Relaxed point defects in Sr2SiBe (R3m)

Each is one defect in a periodic cell, named by the atoms that it adds and removes. Nearby atoms may have rearranged, and its site needn't be the most stable one. Unless it was free, the lattice is the bulk crystal's, which may come from another functional.

One Sr vacancy (Be12Si12Sr23, net moment 2.4 μB), relaxed in r2SCAN:
47
Lattice="-8.197 2.3663 -8.2164 -2.0492 -8.2819 -8.2164 8.197 4.7325 32.8654" pbc="T T T"
Sr -8.173 -4.719 -8.242
Be -6.129 -3.539 -6.064
Si -4.099 -2.367 -6.092
Si -2.055 -5.932 -5.997
Si -6.165 1.187 -5.997
Sr -4.078 -4.707 -3.855
Sr -6.116 -1.178 -3.855
Sr -2.008 -3.464 0.014
Sr -4.004 -0.007 0.014
Si 0.01 -4.714 2.133
Si -4.077 2.366 2.133
Be -4.094 -2.364 2.198
Be -0.002 -2.329 2.22
Si -2.056 -1.187 2.242
Be -2.018 1.163 2.22
Sr -2.06 -3.577 4.372
Sr -4.127 0.005 4.372
Sr -0.014 -0.008 4.368
Sr -4.101 -2.368 8.199
Sr 0.004 -2.372 8.192
Sr -2.053 1.189 8.192
Si 2.055 -3.554 10.344
Si 0.016 0.01 10.347
Si -2.051 3.556 10.344
Be -2.046 -1.181 10.378
Be 2.059 -1.18 10.377
Be 0.007 2.373 10.377
Sr 0 -2.364 12.524
Sr -2.047 1.182 12.524
Sr 2.091 1.207 12.535
Sr 1.946 -1.192 16.435
Sr -0.059 2.281 16.435
Sr 4.089 2.361 16.41
Si 4.083 -2.358 18.564
Be -0.046 -0.027 18.644
Be 4.089 -0.007 18.588
Si 2.034 1.174 18.561
Be 2.039 3.545 18.588
Si 0 4.715 18.564
Sr 2.033 -1.179 20.773
Sr -0.004 2.35 20.773
Sr 4.073 2.351 20.775
Sr 4.157 -0.062 24.656
Sr 2.025 3.631 24.656
Be 6.15 1.169 26.831
Be 4.088 4.741 26.831
Sr 6.159 3.556 28.96

One Be vacancy (Be11Si12Sr24, net moment 2.8 μB), relaxed in r2SCAN:
47
Lattice="-8.197 2.3663 -8.2164 -2.0492 -8.2819 -8.2164 8.197 4.7325 32.8654" pbc="T T T"
Sr -10.176 -5.875 -16.276
Sr -4.148 -4.722 -8.266
Sr -6.163 -1.232 -8.266
Si -2.244 -5.814 -6.063
Si -4.098 -2.366 -6.061
Si -6.157 0.964 -6.063
Be -6.159 -3.556 -6.049
Sr -4.131 -4.71 -3.852
Sr -6.145 -1.223 -3.852
Sr -2.03 -3.552 -0.016
Sr -6.093 -3.518 -0.028
Sr -4.092 0.018 -0.016
Si -2.059 -1.189 2.147
Si -0.011 -4.784 2.164
Be 0.004 -2.457 2.164
Be -4.08 -2.356 2.181
Be -2.126 1.231 2.164
Si -4.149 2.382 2.164
Sr 0.059 0.034 4.184
Sr -2.033 -3.55 4.351
Sr -4.091 0.015 4.351
Sr -0.007 -2.372 8.207
Sr -2.058 1.18 8.207
Sr 2.01 1.16 8.19
Si 2.074 -3.504 10.376
Be -2.054 -1.186 10.39
Be 2.036 -1.164 10.391
Si -0.028 -0.016 10.389
Be 0.01 2.346 10.391
Si -1.997 3.548 10.376
Sr 0.006 -2.37 12.583
Sr -2.05 1.19 12.583
Sr 2.02 1.166 12.578
Sr 1.983 -1.133 16.597
Sr 0.01 2.284 16.597
Si 4.107 -2.372 18.599
Be 4.186 0.057 18.611
Si 2.256 1.302 18.59
Be 2.143 3.596 18.611
Si 0 4.743 18.599
Sr 1.979 -1.131 20.608
Sr 0.01 2.279 20.608
Sr 4.151 2.397 20.806
Sr 6.145 3.548 24.638
Be 6.09 1.207 26.818
Be 4.09 4.671 26.818
Sr 6.154 3.553 29.006

One Si vacancy (Be12Si11Sr24, net moment 4 μB), relaxed in r2SCAN:
47
Lattice="-8.197 2.3663 -8.2164 -2.0492 -8.2819 -8.2164 8.197 4.7325 32.8654" pbc="T T T"
Si -2.045 -5.923 -6.059
Si -4.105 -2.37 -6.057
Si -6.152 1.191 -6.059
Be -6.136 -3.543 -6.031
Sr -4.084 -4.73 -3.836
Sr -6.138 -1.172 -3.836
Sr -2.047 -3.514 -0.06
Sr -4.066 -0.016 -0.06
Si 0.015 -4.695 2.168
Be -4.077 -2.354 2.184
Be -0.004 -2.34 2.192
Si -2.045 -1.181 2.173
Be -2.028 1.166 2.192
Si -4.059 2.36 2.168
Sr -2.048 -3.521 4.421
Sr -4.073 -0.013 4.421
Sr 0.004 0.002 4.393
Sr -0.004 -2.346 8.268
Sr -2.034 1.169 8.268
Sr 2.043 1.18 8.268
Si 2.065 -3.577 10.382
Be -2.304 -1.33 10.397
Be 2.32 -1.339 10.387
Be 0.001 2.678 10.387
Si -2.065 3.577 10.382
Sr -0.012 -2.354 12.508
Sr -2.045 1.167 12.508
Sr 2.042 1.179 12.516
Sr -2.052 -1.185 16.406
Sr 2.032 -1.181 16.392
Sr -0.007 2.35 16.392
Sr 4.083 2.358 16.387
Si 4.058 -2.37 18.59
Be -0.003 -0.002 18.609
Be 4.087 0.004 18.598
Si 2.048 1.182 18.588
Be 2.047 3.537 18.598
Si -0.023 4.699 18.59
Sr 2.036 -1.175 20.805
Sr 0 2.351 20.805
Sr 4.08 2.356 20.815
Sr 4.105 -0.002 24.618
Sr 6.117 3.532 24.602
Sr 2.051 3.556 24.618
Be 6.125 1.163 26.83
Be 4.07 4.723 26.83
Sr 6.123 3.535 29.047
